Y6CSe5 (C2/m)

The starting structure is a guess, made by putting other elements into another crystal's structure, and relaxing or resizing it with learned potentials.

Structure relaxed by r2SCAN in our DFT code. Also run on that structure: the hybrid HSE06 (our DFT code). Relaxed separately: PBEsol (our DFT code) and the machine-learned potential PET-OMat-S.

Computing times, on virtual CPUs of a shared Intel Xeon server
Method | k-points | One run
r2SCAN (our DFT code) | 6×6×5 | 1.9 min on 2 CPUs
r2SCAN (VASP) | 6×6×5 | not given
PBEsol (our DFT code) | 6×6×5 | 2.6 min on 1 CPU
r2SCAN+SOC (our DFT code) | 6×6×5 | 3 min on 4 CPUs
r2SCAN-L (VASP) | 6×6×5 | not given
OFR2 (VASP) | 6×6×5 | not given
HSE06 (our DFT code) | 6×6×5 | 2.1 min on 8 CPUs
PET-OMat-S | n/a | under 1 s on 1 CPU
One run is the wall time to compute the 12-atom cell from scratch, at fixed geometry with those k-points, plus any analysis of its bands, orbitals and charges, which differs between methods.

The formation energy's elemental references include diamond-cubic C. HSE06 tends to make a metal's bands too wide and its moments too large, so a GGA is often nearer to measurement. The density of states is a broadened average over interpolated bands, and can be 20% or more from the value at the Fermi level itself.

Property | Method and value
Formation energy (eV/atom) | r2SCAN gives −1.877, PBEsol gives −1.690, PET-OMat-S gives −1.634
Volume per atom (Å³) | r2SCAN gives 22.84, PBEsol gives 21.99, PET-OMat-S gives 22.99
Bulk modulus (GPa) | PBEsol gives 86, PET-OMat-S gives 74
Density of states within 0.4 eV of E_F (states/eV per atom) | r2SCAN gives 0.40, HSE06 gives 0.35, PBEsol gives 0.40
Shear modulus (GPa) | PBEsol gives 51, PET-OMat-S gives 40
Debye temperature from elasticity (K) | PBEsol gives 345, PET-OMat-S gives 308
Highest phonon at Γ (cm⁻¹) | PBEsol gives 398, PET-OMat-S gives 378

It has no band gap in r2SCAN, and the states at the Fermi level are mainly Y d. It has none in HSE06 either.

At 0 K, PBEsol finds no imaginary vibration at the zone centre.

Monoclinic, C2/m (No. 12), with a = 6.961 Å, b = 12.025 Å, c = 6.945 Å, β = 109.4°
C 2a (0, 0, 0)
Se 2d (0, 1/2, 1/2), 4g (0, 0.3343, 0), 4h (0, 0.1744, 1/2)
Y 4i (0.220, 0, 0.773), 8j (0.222, 0.1485, 0.223)